Relaxed structures: R-3c CaCO3(10-14) on Pna21 MgSiN2(010)

2 cells of CaCO3(10-14) on 3 of MgSiN2(010), with [1-210] along [001]; the film is strained by −0.7% and −1.9% in the plane and +2.0% along its normal. The learned potential PET-MAD placed the film on the substrate, for up to three pairs of terminations. DFT then relaxed up to 6 Å on each side of the interface, with the rest of the substrate held and the rest of the film rigid, and the same atoms of each slab alone.

The interface (24 C, 24 Ca, 36 Mg, 72 N, 72 O and 36 Si atoms), relaxed in r2SCAN+rVV10:
264
Lattice="4.9739 0 0 0 15.7826 0 0 0 50.4" pbc="T T F"
N 2.893 2.103 6.896
N 2.893 7.364 6.896
N 2.893 12.625 6.896
Mg 4.916 2.171 7.053
Mg 4.916 7.432 7.053
Mg 4.916 12.693 7.053
N 0.722 0.272 7.292
N 0.722 5.533 7.292
N 0.722 10.794 7.292
Si 2.347 0.647 7.389
Si 2.347 5.908 7.389
Si 2.347 11.169 7.389
N 3.202 4.99 8.52
N 3.202 10.251 8.52
N 3.202 15.511 8.52
Mg 2.475 3.116 8.63
Mg 2.475 8.377 8.63
Mg 2.475 13.637 8.63
Si 4.932 4.886 8.692
Si 4.932 10.147 8.692
Si 4.932 15.408 8.692
N 0.377 3.203 8.873
N 0.377 8.464 8.873
N 0.377 13.725 8.873
N 0.383 0.575 10.112
N 0.383 5.836 10.112
N 0.383 11.097 10.112
Si 4.906 2.266 10.29
Si 4.906 7.527 10.29
Si 4.906 12.788 10.29
Mg 2.491 0.452 10.355
Mg 2.491 5.713 10.355
Mg 2.491 10.974 10.355
N 3.179 2.385 10.483
N 3.179 7.646 10.483
N 3.179 12.907 10.483
N 0.697 2.888 11.717
N 0.697 8.149 11.717
N 0.697 13.41 11.717
Si 2.422 3 11.912
Mg 4.971 4.82 11.895
Si 2.422 8.261 11.912
Mg 4.971 10.081 11.895
Si 2.422 13.522 11.912
Mg 4.971 15.341 11.895
N 2.87 4.688 12.105
N 2.87 9.949 12.105
N 2.87 15.21 12.105
N 2.87 2.057 13.325
N 2.87 7.318 13.325
N 2.87 12.579 13.325
Si 2.422 0.37 13.518
Mg 4.971 2.189 13.534
Si 2.422 5.631 13.518
Mg 4.971 7.45 13.534
Si 2.422 10.892 13.518
Mg 4.971 12.711 13.534
N 0.694 0.257 13.71
N 0.694 5.518 13.71
N 0.694 10.779 13.71
N 3.18 5.004 14.942
N 3.18 10.265 14.942
N 3.18 15.525 14.942
Mg 2.485 3.072 15.118
Si 4.909 4.891 15.135
Mg 2.485 8.332 15.118
Si 4.909 10.152 15.135
Mg 2.485 13.593 15.118
Si 4.909 15.413 15.135
N 0.383 3.204 15.327
N 0.383 8.464 15.327
N 0.383 13.725 15.327
N 0.383 0.573 16.547
N 0.383 5.834 16.547
N 0.383 11.095 16.547
Si 4.909 2.261 16.74
Si 4.909 7.521 16.74
Si 4.909 12.782 16.74
Mg 2.485 0.441 16.757
Mg 2.485 5.702 16.757
Mg 2.485 10.963 16.757
N 3.18 2.373 16.933
N 3.18 7.634 16.933
N 3.18 12.895 16.933
N 0.694 2.888 18.165
N 0.694 8.148 18.165
N 0.694 13.409 18.165
Mg 4.971 4.82 18.341
Mg 4.971 10.081 18.341
Mg 4.971 15.341 18.341
Si 2.422 3 18.358
Si 2.422 8.261 18.358
Si 2.422 13.522 18.358
N 2.87 4.688 18.55
N 2.87 9.949 18.55
N 2.87 15.21 18.55
N 2.87 2.057 19.77
N 2.87 7.318 19.77
N 2.87 12.579 19.77
Si 2.423 0.364 19.975
Mg 4.964 2.17 19.965
Si 2.414 5.632 19.965
Mg 4.968 7.45 19.971
Si 2.427 10.897 19.983
Mg 0 12.713 19.984
N 0.694 0.246 20.169
N 0.685 5.523 20.151
N 0.698 10.786 20.183
N 3.164 5.006 21.389
N 3.184 10.309 21.435
N 3.18 15.525 21.408
Mg 2.469 3.083 21.497
Mg 2.489 8.369 21.5
Mg 2.499 13.584 21.549
Si 4.894 4.883 21.572
Si 4.92 10.177 21.629
Si 4.913 15.411 21.609
N 0.369 3.194 21.724
N 0.387 8.476 21.744
N 0.383 13.715 21.775
N 0.382 0.582 23.016
N 0.365 5.806 22.984
Si 4.936 7.488 23.135
N 0.391 11.1 23.08
Mg 2.483 0.485 23.25
Si 4.918 2.265 23.152
Mg 2.454 5.735 23.231
Si 4.96 12.809 23.234
N 3.183 2.361 23.314
N 3.206 7.605 23.298
Mg 2.507 11.012 23.336
N 3.224 12.911 23.426
Si 2.304 3.267 24.419
Si 2.333 8.491 24.422
N 0.684 2.953 24.528
N 0.729 8.102 24.522
Si 2.369 13.877 24.515
N 0.747 13.568 24.569
Mg 4.915 4.869 24.921
N 2.835 4.709 24.977
Mg 4.952 9.978 24.97
Mg 0.014 15.527 24.999
N 2.896 9.89 25.078
N 2.921 15.321 25.08
O 0.381 0.902 26.659
O 0.447 9.572 26.847
O 4.846 5.396 26.853
C 0.051 2.031 27.221
O 3.79 2.393 27.198
O 4.799 12.69 27.159
Ca 2.563 0.354 27.43
Ca 2.621 4.479 27.388
C 0.316 6.414 27.519
O 1.58 6.622 27.533
Ca 2.64 8.653 27.67
C 0.082 13.798 27.729
Ca 2.638 12.303 27.827
O 1.302 14.195 27.842
O 0.938 2.706 27.855
C 0.24 10.215 27.926
O 4.479 7.142 28.193
O 4.1 14.502 28.252
O 4.033 10.384 28.382
O 1.258 10.62 28.598
O 3.362 4.523 29.64
O 1.787 0.628 29.71
O 2.019 8.26 29.901
O 3.246 12.399 30.011
O 3.82 1.265 30.338
O 1.346 5.142 30.348
Ca 0.122 3.18 30.444
C 2.538 1.333 30.468
C 2.629 5.195 30.465
Ca 0.075 7.12 30.542
Ca 0.049 15.055 30.493
Ca 0.049 11.049 30.609
C 2.576 9.065 30.737
O 1.237 13.083 30.653
C 2.517 13.196 30.693
O 3.852 9.062 30.865
O 2.018 2.133 31.331
O 3.177 5.916 31.366
O 1.867 9.87 31.438
O 3.068 14.121 31.39
O 4.357 3.551 32.769
O 0.739 7.494 32.775
O 4.357 11.443 32.769
O 0.739 15.385 32.775
C 0.088 0.308 33.631
O 3.772 0.313 33.619
Ca 2.549 2.289 33.626
C 0.034 4.259 33.626
O 1.325 4.26 33.624
Ca 2.55 6.23 33.623
C 0.088 8.199 33.631
O 3.772 8.204 33.619
Ca 2.549 10.18 33.626
C 0.034 12.15 33.626
O 1.325 12.151 33.624
Ca 2.55 14.122 33.623
O 0.734 1.03 34.472
O 4.357 4.968 34.48
O 0.734 8.922 34.472
O 4.357 12.859 34.48
O 3.226 2.659 35.849
O 1.87 6.608 35.843
O 3.226 10.55 35.849
O 1.87 14.499 35.843
Ca 0.063 1.395 36.697
O 1.285 3.369 36.694
C 2.575 3.364 36.706
Ca 0.062 5.345 36.7
C 2.521 7.315 36.7
O 3.812 7.316 36.698
Ca 0.063 9.287 36.697
O 1.285 11.261 36.694
C 2.575 11.255 36.706
Ca 0.062 13.236 36.7
C 2.521 15.207 36.7
O 3.812 15.208 36.698
O 3.221 4.087 37.547
O 3.221 11.978 37.547
O 1.87 0.133 37.554
O 1.87 8.024 37.554
O 4.336 1.659 38.973
O 0.765 5.6 38.978
O 4.336 9.55 38.973
O 0.765 13.491 38.978
O 1.345 2.322 39.725
O 3.757 6.267 39.727
O 1.345 10.213 39.725
O 3.757 14.158 39.727
Ca 2.551 0.35 39.773
C 0.066 2.383 39.767
Ca 2.553 4.295 39.775
C 0.062 6.328 39.769
Ca 2.551 8.241 39.773
C 0.066 10.274 39.767
Ca 2.553 12.186 39.775
C 0.062 14.22 39.769
O 4.463 3.182 40.592
O 0.639 7.13 40.591
O 4.463 11.073 40.592
O 0.639 15.021 40.591
O 2.947 0.549 42.025
O 2.165 4.494 42.033
O 2.947 8.441 42.025
O 2.165 12.385 42.033
Ca 0.061 3.718 42.792
Ca 0.073 7.667 42.795
Ca 0.061 11.61 42.792
Ca 0.073 15.558 42.795
C 2.632 1.495 42.866
C 2.482 5.443 42.87
C 2.632 9.386 42.866
C 2.482 13.334 42.87
O 1.384 1.754 43.048
O 1.384 9.646 43.048
O 3.731 5.698 43.054
O 3.731 13.589 43.054
O 3.562 2.08 43.502
O 1.552 6.037 43.499
O 3.562 9.972 43.502
O 1.552 13.929 43.499

The strained slab of R-3c CaCO3(10-14) alone (24 C, 24 Ca and 72 O atoms), relaxed in r2SCAN+rVV10:
120
Lattice="4.9739 0 0 0 15.7826 0 0 0 30.24" pbc="T T F"
O 1.052 1.576 6.794
O 4.019 5.523 6.793
O 1.047 9.461 6.794
O 4.018 13.417 6.793
O 3.848 1.915 7.25
O 1.222 5.861 7.254
O 3.845 9.807 7.253
O 1.222 13.754 7.252
C 0.125 2.166 7.431
C 4.944 6.111 7.434
C 0.123 10.056 7.432
C 4.945 14.005 7.433
Ca 2.536 3.895 7.499
Ca 2.534 7.839 7.501
Ca 2.536 11.788 7.5
Ca 2.535 15.732 7.5
O 0.447 3.11 8.272
O 4.621 7.052 8.277
O 0.448 11 8.271
O 4.622 14.946 8.277
O 1.956 0.481 9.702
O 3.112 4.422 9.703
O 1.956 8.372 9.703
O 3.113 12.315 9.702
C 2.537 1.28 10.528
Ca 0.05 3.312 10.521
C 2.533 5.225 10.527
Ca 0.049 7.259 10.525
C 2.537 9.171 10.528
Ca 0.05 11.203 10.52
C 2.533 13.117 10.526
Ca 0.05 15.151 10.525
O 3.818 1.34 10.566
O 1.252 5.285 10.566
O 3.818 9.231 10.566
O 1.253 13.177 10.564
O 1.835 2.009 11.322
O 3.235 5.956 11.317
O 1.836 9.901 11.321
O 3.234 13.849 11.317
O 4.345 3.535 12.736
O 0.727 7.477 12.742
O 4.345 11.426 12.736
O 0.727 15.369 12.742
C 0.075 0.291 13.598
O 3.76 0.296 13.586
Ca 2.537 2.272 13.593
C 0.021 4.242 13.592
O 1.312 4.243 13.59
Ca 2.538 6.214 13.59
C 0.075 8.182 13.598
O 3.76 8.188 13.586
Ca 2.537 10.163 13.593
C 0.021 12.133 13.592
O 1.312 12.134 13.59
Ca 2.538 14.105 13.59
O 0.722 1.014 14.439
O 4.345 4.951 14.446
O 0.722 8.905 14.439
O 4.345 12.842 14.446
O 3.214 2.642 15.816
O 1.858 6.591 15.81
O 3.214 10.534 15.816
O 1.858 14.483 15.81
Ca 0.051 1.379 16.664
C 2.562 3.347 16.672
O 1.273 3.353 16.66
Ca 0.05 5.329 16.667
C 2.508 7.299 16.667
O 3.8 7.3 16.665
Ca 0.051 9.27 16.664
O 1.273 11.244 16.66
C 2.562 11.239 16.672
Ca 0.05 13.22 16.667
C 2.508 15.19 16.667
O 3.8 15.191 16.665
O 1.857 0.116 17.521
O 3.209 4.07 17.514
O 1.857 8.007 17.521
O 3.209 11.962 17.514
O 4.323 1.642 18.94
O 0.752 5.583 18.945
O 4.323 9.533 18.94
O 0.752 13.474 18.945
Ca 2.538 0.333 19.74
O 1.333 2.305 19.692
C 0.053 2.366 19.733
Ca 2.54 4.278 19.742
O 3.744 6.25 19.694
C 0.05 6.312 19.736
Ca 2.538 8.224 19.74
O 1.333 10.196 19.692
C 0.053 10.257 19.733
Ca 2.54 12.169 19.742
O 3.744 14.141 19.694
C 0.05 14.203 19.736
O 4.451 3.165 20.559
O 0.627 7.113 20.558
O 4.451 11.057 20.559
O 0.627 15.005 20.558
O 2.935 0.533 21.992
O 2.153 4.477 22
O 2.935 8.424 21.992
O 2.153 12.368 22
C 2.619 1.478 22.833
Ca 0.049 3.701 22.759
C 2.469 5.426 22.837
Ca 0.06 7.65 22.762
C 2.619 9.369 22.833
Ca 0.049 11.593 22.759
C 2.469 13.317 22.837
Ca 0.06 15.542 22.762
O 1.371 1.737 23.014
O 3.718 5.681 23.021
O 1.371 9.629 23.014
O 3.718 13.572 23.021
O 3.549 2.063 23.468
O 1.54 6.02 23.466
O 3.549 9.955 23.468
O 1.54 13.912 23.466

The interface (24 C, 24 Ca, 36 Mg, 72 N, 72 O and 36 Si atoms), relaxed in r2SCAN+rVV10:
264
Lattice="4.9739 0 0 0 15.7826 0 0 0 50.4" pbc="T T F"
N 0.668 2.891 6.964
N 0.668 8.152 6.964
N 0.668 13.412 6.964
Mg 4.923 4.757 7.119
Mg 4.923 10.018 7.119
Mg 4.923 15.279 7.119
Si 2.206 3.144 7.444
N 2.91 4.677 7.386
Si 2.206 8.405 7.444
N 2.91 9.938 7.386
Si 2.206 13.666 7.444
N 2.91 15.198 7.386
N 2.884 2.048 8.568
N 2.884 7.309 8.568
N 2.884 12.57 8.568
Mg 4.939 2.175 8.736
Mg 4.939 7.436 8.736
Mg 4.939 12.697 8.736
Si 2.416 0.367 8.753
Si 2.416 5.628 8.753
Si 2.416 10.888 8.753
N 0.69 0.256 8.938
N 0.69 5.516 8.938
N 0.69 10.777 8.938
N 3.176 5.019 10.191
N 3.176 10.279 10.191
N 3.176 15.54 10.191
Mg 2.484 3.079 10.391
Si 4.907 4.893 10.371
Mg 2.484 8.339 10.391
Si 4.907 10.154 10.371
Mg 2.484 13.6 10.391
Si 4.907 15.415 10.371
N 0.373 3.203 10.565
N 0.373 8.464 10.565
N 0.373 13.725 10.565
N 0.381 0.576 11.784
N 0.381 5.836 11.784
N 0.381 11.097 11.784
Mg 2.485 0.441 11.999
Si 4.909 2.261 11.982
Mg 2.485 5.702 11.999
Si 4.909 7.521 11.982
Mg 2.485 10.963 11.999
Si 4.909 12.782 11.982
N 3.18 2.373 12.174
N 3.18 7.634 12.174
N 3.18 12.895 12.174
N 0.694 2.888 13.407
N 0.694 8.148 13.407
N 0.694 13.409 13.407
Si 2.422 3 13.599
Mg 4.971 4.82 13.582
Si 2.422 8.261 13.599
Mg 4.971 10.081 13.582
Si 2.422 13.522 13.599
Mg 4.971 15.341 13.582
N 2.87 4.688 13.792
N 2.87 9.949 13.792
N 2.87 15.21 13.792
N 2.87 2.057 15.012
N 2.87 7.318 15.012
N 2.87 12.579 15.012
Si 2.422 0.37 15.204
Mg 4.971 2.189 15.221
Si 2.422 5.631 15.204
Mg 4.971 7.45 15.221
Si 2.422 10.892 15.204
Mg 4.971 12.711 15.221
N 0.694 0.257 15.397
N 0.694 5.518 15.397
N 0.694 10.779 15.397
N 3.18 5.004 16.629
N 3.18 10.265 16.629
N 3.18 15.525 16.629
Mg 2.485 3.072 16.805
Si 4.909 4.891 16.822
Mg 2.485 8.332 16.805
Si 4.909 10.152 16.822
Mg 2.485 13.593 16.805
Si 4.909 15.413 16.822
N 0.383 3.204 17.014
N 0.383 8.464 17.014
N 0.383 13.725 17.014
N 0.383 0.573 18.234
N 0.383 5.834 18.234
N 0.383 11.095 18.234
Mg 2.485 0.441 18.444
Si 4.909 2.261 18.427
Mg 2.485 5.702 18.444
Si 4.909 7.521 18.427
Mg 2.485 10.963 18.444
Si 4.909 12.782 18.427
N 3.18 2.373 18.619
N 3.18 7.634 18.619
N 3.18 12.895 18.619
N 0.694 2.888 19.852
N 0.694 8.148 19.852
N 0.694 13.409 19.852
Mg 4.958 4.803 20.018
Mg 4.965 10.074 20.016
Si 2.425 13.529 20.043
Mg 4.97 15.348 20.018
Si 2.425 2.995 20.063
Si 2.421 8.252 20.058
N 2.872 9.938 20.248
N 2.874 15.212 20.224
N 2.861 4.689 20.256
N 2.872 2.069 21.49
N 2.836 7.31 21.495
N 2.873 12.58 21.452
Si 2.429 0.371 21.645
Mg 4.954 7.425 21.626
Mg 0.001 12.711 21.62
Mg 0.017 2.205 21.689
Si 2.388 5.602 21.683
Si 2.42 10.899 21.651
N 0.698 0.262 21.807
N 0.651 5.486 21.836
N 0.687 10.774 21.815
N 3.195 15.489 23.047
N 3.123 4.994 23.141
N 3.169 10.299 23.099
Si 4.921 15.432 23.242
Si 4.862 4.878 23.281
Mg 2.425 8.397 23.291
Si 4.897 10.2 23.259
Mg 2.494 13.582 23.273
Mg 2.497 3.02 23.424
N 0.37 8.507 23.441
N 0.443 13.745 23.407
N 0.4 3.224 23.536
N 0.447 0.544 24.608
N 0.318 5.909 24.596
Si 4.652 7.433 24.55
N 0.453 11.133 24.615
Si 4.798 12.689 24.572
Si 4.847 2.136 24.781
Mg 2.446 0.356 24.873
Mg 2.314 5.828 24.944
Mg 2.452 11.035 24.966
N 3.248 12.901 25.058
N 3.238 2.218 25.174
N 3.152 7.751 25.156
O 0.756 2.517 26.33
O 0.669 13.804 26.721
O 2.379 15.249 26.808
O 1.704 5.507 26.897
O 0.763 9.284 27.141
O 2.32 10.857 27.077
C 1.156 14.893 27.142
Ca 3.709 1.311 27.423
Ca 3.469 8.706 27.358
C 1.089 10.478 27.419
Ca 3.437 13.016 27.362
C 1.025 2.916 27.512
C 1.305 6.452 27.683
O 0.065 6.709 27.858
O 2.196 2.952 27.972
Ca 3.587 4.924 27.993
O 0.316 11.283 28.045
O 0.518 15.636 27.973
O 0.029 3.2 28.301
O 2.184 7.077 28.385
O 2.171 13.267 29.455
O 3.991 9.023 29.692
O 3.716 0.856 29.767
O 2.404 4.88 29.973
O 4.283 13.493 30.112
Ca 0.751 7.63 30.328
O 1.939 9.647 30.294
C 3.03 13.705 30.317
Ca 0.662 15.413 30.344
O 4.436 5.613 30.413
C 3.218 9.753 30.402
Ca 0.689 11.61 30.365
C 3.096 1.635 30.572
Ca 0.679 3.547 30.559
C 3.156 5.706 30.595
O 1.818 1.585 30.651
O 3.72 10.621 31.212
O 3.747 2.486 31.284
O 2.654 6.622 31.324
O 2.612 14.376 31.315
O 0.051 0.114 32.663
O 1.408 4.056 32.669
O 0.051 8.005 32.663
O 1.408 11.948 32.669
C 0.702 0.821 33.52
O 1.993 0.822 33.518
Ca 3.218 2.793 33.517
C 0.756 4.761 33.526
O 4.44 4.767 33.514
Ca 3.218 6.742 33.521
C 0.702 8.713 33.52
O 1.993 8.714 33.518
Ca 3.218 10.684 33.517
C 0.756 12.653 33.526
O 4.44 12.658 33.514
Ca 3.218 14.634 33.521
O 0.051 1.53 34.374
O 1.402 5.484 34.367
O 0.051 9.421 34.374
O 1.402 13.376 34.367
O 2.538 3.171 35.738
O 3.895 7.113 35.743
O 2.538 11.062 35.738
O 3.895 15.004 35.743
Ca 0.731 1.908 36.595
C 3.189 3.878 36.594
O 4.48 3.879 36.592
Ca 0.731 5.849 36.592
O 1.953 7.823 36.588
C 3.243 7.818 36.6
Ca 0.731 9.799 36.595
C 3.189 11.769 36.594
O 4.48 11.77 36.592
Ca 0.731 13.741 36.592
O 1.953 15.715 36.588
C 3.243 15.709 36.6
O 3.889 0.649 37.441
O 2.538 4.587 37.448
O 3.889 8.541 37.441
O 2.538 12.478 37.448
O 1.433 2.162 38.872
O 0.03 6.112 38.867
O 1.433 10.054 38.872
O 0.03 14.004 38.867
O 4.425 2.829 39.622
O 2.013 6.776 39.619
O 4.425 10.72 39.622
O 2.013 14.667 39.619
Ca 3.221 0.857 39.669
C 0.73 2.891 39.663
Ca 3.219 4.803 39.667
C 0.734 6.837 39.661
Ca 3.221 8.748 39.669
C 0.73 10.782 39.663
Ca 3.219 12.695 39.667
C 0.734 14.728 39.661
O 1.308 3.693 40.486
O 0.158 7.636 40.487
O 1.308 11.584 40.486
O 0.158 15.527 40.487
O 2.833 1.056 41.928
O 3.615 5.003 41.92
O 2.833 8.947 41.928
O 3.615 12.894 41.92
Ca 0.729 0.281 42.686
Ca 0.741 4.23 42.689
Ca 0.729 8.172 42.686
Ca 0.741 12.121 42.689
C 3.15 2.005 42.764
C 3.3 5.949 42.76
C 3.15 9.897 42.764
C 3.3 13.84 42.76
O 4.399 2.26 42.949
O 2.052 6.208 42.942
O 4.399 10.152 42.949
O 2.052 14.099 42.942
O 2.221 2.6 43.394
O 4.23 6.534 43.396
O 2.221 10.491 43.394
O 4.23 14.425 43.396
